Relaxed structures from a DFT study of SiH3SiHSiH3 adsorbed on Si-terminated hexagonal MoSi2(10-11)

They can include metastable forms and reference structures, such as a clean host or a free molecule. Learned potentials proposed many of the starting structures, and made any amorphous part.

A slab (H7Mo18Si45), relaxed in rev-vdW-DF2 with the first 27 atoms held:
70
Lattice="10.3614 0 0 -1.1248 10.3002 0 0 0 25" pbc="T T F"
Si 4.466 0.665 6
Si 9.451 2.389 6.018
Si 7.545 4.098 6
Si 2.169 5.822 6.018
Si 0.262 7.532 6
Si 5.248 9.255 6.018
Si 1.502 1.751 6.596
Si 4.58 5.184 6.596
Si 7.659 8.617 6.596
Si 7.383 1.099 7.139
Mo 5.476 2.832 7.148
Si 0.1 4.532 7.139
Mo 8.555 6.265 7.148
Si 3.179 7.965 7.139
Mo 1.273 9.699 7.148
Mo 9.818 0.487 7.717
Mo 2.536 3.92 7.717
Mo 5.614 7.354 7.717
Si 3.408 1.566 8.296
Mo 8.417 3.292 8.287
Si 6.487 4.999 8.296
Mo 1.134 6.726 8.287
Si -0.796 8.433 8.296
Mo 4.213 10.159 8.287
Si 0.491 2.657 8.839
Si 3.57 6.09 8.839
Si 6.649 9.524 8.839
Si 1.388 0.371 9.368
Si 6.373 2.106 9.412
Si 4.471 3.803 9.366
Si 9.447 5.534 9.429
Si 7.543 7.243 9.384
Si 2.155 8.97 9.419
Si 1.484 4.907 10.046
Si 8.768 1.471 10.068
Si 4.556 8.339 10.075
Mo 2.34 2.557 10.482
Mo 5.444 5.981 10.523
Mo 8.507 9.415 10.484
Si 4.269 0.82 10.563
Si 7.342 4.293 10.633
Si 0.061 7.7 10.618
Mo 9.776 3.617 11.136
Mo 2.485 7.06 11.132
Mo 6.697 0.194 11.173
Mo 5.227 3.013 11.586
Mo 1.069 9.937 11.604
Mo 8.39 6.527 11.7
Si 0.314 1.305 11.836
Si 3.331 4.707 11.847
Si 6.426 8.129 11.832
Si 7.643 2.401 12.197
Si 0.458 5.754 12.205
Si 3.448 9.28 12.239
Si 8.709 0.062 12.802
Si 3.211 1.727 12.821
Si 4.43 6.943 12.812
Si 1.467 3.45 12.863
Si -0.924 8.923 12.866
Si 5.695 4.957 13.028
H 8.922 7.358 13.26
Si 7.662 5.679 14.065
H 7.968 2.548 14.857
H -0.337 3.778 15.192
H 6.328 8.396 15.209
Si 8.533 3.869 15.299
Si 7.119 7.243 15.741
H 8.381 7.788 16.339
H 8.172 4.054 16.741
H 6.333 6.577 16.826

A slab (H7Mo18Si45), relaxed in rev-vdW-DF2 with the first 27 atoms held:
70
Lattice="10.3614 0 0 -1.1248 10.3002 0 0 0 25" pbc="T T F"
Si 4.466 0.665 6
Si 9.451 2.389 6.018
Si 7.545 4.098 6
Si 2.169 5.822 6.018
Si 0.262 7.532 6
Si 5.248 9.255 6.018
Si 1.502 1.751 6.596
Si 4.58 5.184 6.596
Si 7.659 8.617 6.596
Si 7.383 1.099 7.139
Mo 5.476 2.832 7.148
Si 0.1 4.532 7.139
Mo 8.555 6.265 7.148
Si 3.179 7.965 7.139
Mo 1.273 9.699 7.148
Mo 9.818 0.487 7.717
Mo 2.536 3.92 7.717
Mo 5.614 7.354 7.717
Si 3.408 1.566 8.296
Mo 8.417 3.292 8.287
Si 6.487 4.999 8.296
Mo 1.134 6.726 8.287
Si -0.796 8.433 8.296
Mo 4.213 10.159 8.287
Si 0.491 2.657 8.839
Si 3.57 6.09 8.839
Si 6.649 9.524 8.839
Si 1.388 0.372 9.368
Si 6.376 2.105 9.416
Si 4.473 3.801 9.367
Si 9.436 5.536 9.437
Si 7.546 7.242 9.385
Si 2.159 8.972 9.419
Si 1.482 4.903 10.042
Si 8.771 1.477 10.081
Si 4.562 8.34 10.078
Mo 2.342 2.556 10.479
Mo 5.448 5.979 10.522
Mo 8.503 9.422 10.472
Si 4.27 0.816 10.562
Si 7.348 4.287 10.64
Si 0.062 7.707 10.607
Mo 2.491 7.06 11.127
Mo 6.704 0.188 11.179
Mo 9.783 3.614 11.158
Mo 5.23 3.003 11.589
Mo 1.063 9.929 11.601
Mo 8.406 6.524 11.7
Si 0.323 1.284 11.844
Si 3.323 4.697 11.84
Si 6.45 8.128 11.83
Si 7.649 2.401 12.211
Si 0.472 5.787 12.19
Si 3.445 9.285 12.239
Si 8.743 0.03 12.81
Si 3.213 1.712 12.814
Si 4.427 6.948 12.808
Si -0.95 8.74 12.816
Si 1.482 3.444 12.864
Si 5.7 4.973 12.98
H 8.817 6.367 13.522
Si 7.515 5.714 14.246
H 7.94 2.6 15.016
H 6.203 8.511 15.214
H -0.394 3.919 15.294
Si 8.48 3.93 15.449
Si 6.929 7.356 15.822
H 8.168 7.856 16.495
H 6.054 6.708 16.846
H 8.144 4.123 16.894

A slab (H7Mo18Si45), relaxed in rev-vdW-DF2 with the first 27 atoms held:
70
Lattice="10.3614 0 0 -1.1248 10.3002 0 0 0 25" pbc="T T F"
Si 4.466 0.665 6
Si 9.451 2.389 6.018
Si 7.545 4.098 6
Si 2.169 5.822 6.018
Si 0.262 7.532 6
Si 5.248 9.255 6.018
Si 1.502 1.751 6.596
Si 4.58 5.184 6.596
Si 7.659 8.617 6.596
Si 7.383 1.099 7.139
Mo 5.476 2.832 7.148
Si 0.1 4.532 7.139
Mo 8.555 6.265 7.148
Si 3.179 7.965 7.139
Mo 1.273 9.699 7.148
Mo 9.818 0.487 7.717
Mo 2.536 3.92 7.717
Mo 5.614 7.354 7.717
Si 3.408 1.566 8.296
Mo 8.417 3.292 8.287
Si 6.487 4.999 8.296
Mo 1.134 6.726 8.287
Si -0.796 8.433 8.296
Mo 4.213 10.159 8.287
Si 0.491 2.657 8.839
Si 3.57 6.09 8.839
Si 6.649 9.524 8.839
Si 1.388 0.369 9.379
Si 6.359 2.104 9.417
Si 4.463 3.799 9.38
Si 9.435 5.516 9.407
Si 7.547 7.238 9.36
Si 2.173 8.969 9.435
Si 8.779 1.473 10.062
Si 1.496 4.913 10.089
Si 4.581 8.345 10.073
Mo 2.343 2.54 10.505
Mo 5.405 5.986 10.483
Si 0.045 7.645 10.532
Mo 8.542 9.414 10.479
Si 7.342 4.264 10.567
Si 4.279 0.809 10.662
Mo 6.761 0.21 11.12
Mo 9.78 3.63 11.162
Mo 2.503 7.101 11.199
Mo 5.269 3.04 11.613
Mo 8.308 6.472 11.587
Mo 1.06 9.893 11.695
Si 0.299 1.29 11.825
Si 6.413 8.12 11.845
Si 3.39 4.726 11.873
Si 7.677 2.434 12.215
Si 0.335 5.79 12.263
Si 3.586 9.261 12.35
Si 8.785 0.094 12.801
Si 6.306 5.149 12.812
Si 9.134 8.532 12.835
Si 3.229 1.97 12.879
Si 1.447 3.528 12.852
Si 4.57 6.856 12.871
H 2.531 0.464 13.282
Si 1.194 7.876 13.299
Si 4.127 9.651 14.632
H 5.611 9.734 14.776
H 4.632 0.639 15.088
H 3.639 8.57 15.544
Si 1.137 7.408 15.606
H 2.237 6.458 15.943
H -0.184 6.761 15.87
H 1.243 8.652 16.422

A slab (H7Mo18Si45), relaxed in rev-vdW-DF2 with the first 27 atoms held:
70
Lattice="10.3614 0 0 -1.1248 10.3002 0 0 0 25" pbc="T T F"
Si 4.466 0.665 6
Si 9.451 2.389 6.018
Si 7.545 4.098 6
Si 2.169 5.822 6.018
Si 0.262 7.532 6
Si 5.248 9.255 6.018
Si 1.502 1.751 6.596
Si 4.58 5.184 6.596
Si 7.659 8.617 6.596
Si 7.383 1.099 7.139
Mo 5.476 2.832 7.148
Si 0.1 4.532 7.139
Mo 8.555 6.265 7.148
Si 3.179 7.965 7.139
Mo 1.273 9.699 7.148
Mo 9.818 0.487 7.717
Mo 2.536 3.92 7.717
Mo 5.614 7.354 7.717
Si 3.408 1.566 8.296
Mo 8.417 3.292 8.287
Si 6.487 4.999 8.296
Mo 1.134 6.726 8.287
Si -0.796 8.433 8.296
Mo 4.213 10.159 8.287
Si 0.491 2.657 8.839
Si 3.57 6.09 8.839
Si 6.649 9.524 8.839
Si 1.384 0.366 9.38
Si 6.356 2.082 9.407
Si 4.468 3.805 9.36
Si 9.456 5.535 9.435
Si 7.546 7.236 9.379
Si 2.155 8.971 9.417
Si 8.778 1.48 10.089
Si 1.502 4.912 10.073
Si 4.575 8.34 10.062
Mo 2.326 2.553 10.483
Si 7.327 4.211 10.532
Mo 5.463 5.981 10.479
Mo 8.501 9.407 10.505
Si 4.263 0.83 10.567
Si 0.076 7.676 10.661
Mo 2.557 7.077 11.12
Mo 6.701 0.197 11.162
Mo 9.786 3.668 11.2
Mo 5.229 3.039 11.587
Mo 1.066 9.907 11.613
Mo 8.341 6.46 11.694
Si 3.335 4.687 11.845
Si 6.457 8.158 11.824
Si 0.311 1.292 11.873
Si 3.474 9.301 12.215
Si 7.617 2.358 12.266
Si 0.506 5.828 12.35
Si 3.227 1.716 12.812
Si 6.056 5.099 12.834
Si 4.581 6.961 12.801
Si 8.73 0.095 12.852
Si 1.492 3.423 12.87
Si 9.386 8.835 12.878
Si 8.477 4.444 13.3
H 8.687 7.33 13.281
Si 1.041 6.219 14.634
H 2.523 6.341 14.775
H 0.388 7.486 15.103
H 0.587 5.116 15.537
Si 8.414 4.008 15.613
H 7.082 3.388 15.885
H 9.498 3.046 15.967
H 8.54 5.264 16.408

A slab (H7Mo18Si45), relaxed in rev-vdW-DF2 with the first 27 atoms held:
70
Lattice="10.3614 0 0 -1.1248 10.3002 0 0 0 25" pbc="T T F"
Si 4.466 0.665 6
Si 9.451 2.389 6.018
Si 7.545 4.098 6
Si 2.169 5.822 6.018
Si 0.262 7.532 6
Si 5.248 9.255 6.018
Si 1.502 1.751 6.596
Si 4.58 5.184 6.596
Si 7.659 8.617 6.596
Si 7.383 1.099 7.139
Mo 5.476 2.832 7.148
Si 0.1 4.532 7.139
Mo 8.555 6.265 7.148
Si 3.179 7.965 7.139
Mo 1.273 9.699 7.148
Mo 9.818 0.487 7.717
Mo 2.536 3.92 7.717
Mo 5.614 7.354 7.717
Si 3.408 1.566 8.296
Mo 8.417 3.292 8.287
Si 6.487 4.999 8.296
Mo 1.134 6.726 8.287
Si -0.796 8.433 8.296
Mo 4.213 10.159 8.287
Si 0.491 2.657 8.839
Si 3.57 6.09 8.839
Si 6.649 9.524 8.839
Si 7.544 7.257 9.342
Si 1.386 0.367 9.375
Si 6.368 2.104 9.419
Si 4.467 3.802 9.373
Si 9.44 5.526 9.435
Si 2.149 8.974 9.418
Si 8.773 1.479 10.084
Si 1.486 4.916 10.094
Si 4.558 8.342 10.069
Mo 2.342 2.552 10.471
Mo 5.448 5.988 10.499
Mo 8.505 9.419 10.466
Si 4.264 0.825 10.574
Si 7.342 4.277 10.602
Si 0.055 7.663 10.654
Mo 2.52 7.081 11.116
Mo 6.703 0.203 11.18
Mo 9.784 3.618 11.173
Mo 5.235 3.029 11.604
Mo 8.306 6.517 11.623
Mo 1.061 9.906 11.611
Si 6.453 8.174 11.815
Si 0.324 1.273 11.853
Si 3.33 4.703 11.868
Si 7.654 2.411 12.213
Si 3.459 9.294 12.233
Si 0.309 5.804 12.361
Si 8.767 0.038 12.811
Si 3.208 1.719 12.816
Si 1.486 3.42 12.831
Si 4.487 6.957 12.768
Si 9.346 8.65 12.83
Si 5.945 5.039 12.931
H 0.748 6.123 13.765
Si 7.848 5.919 14.063
H 8.001 2.795 14.908
H -0.226 3.899 15.179
H 6.306 8.543 15.181
Si 8.656 4.083 15.321
Si 7.154 7.439 15.727
H 8.364 8.045 16.37
H 8.346 4.316 16.767
H 6.381 6.705 16.777
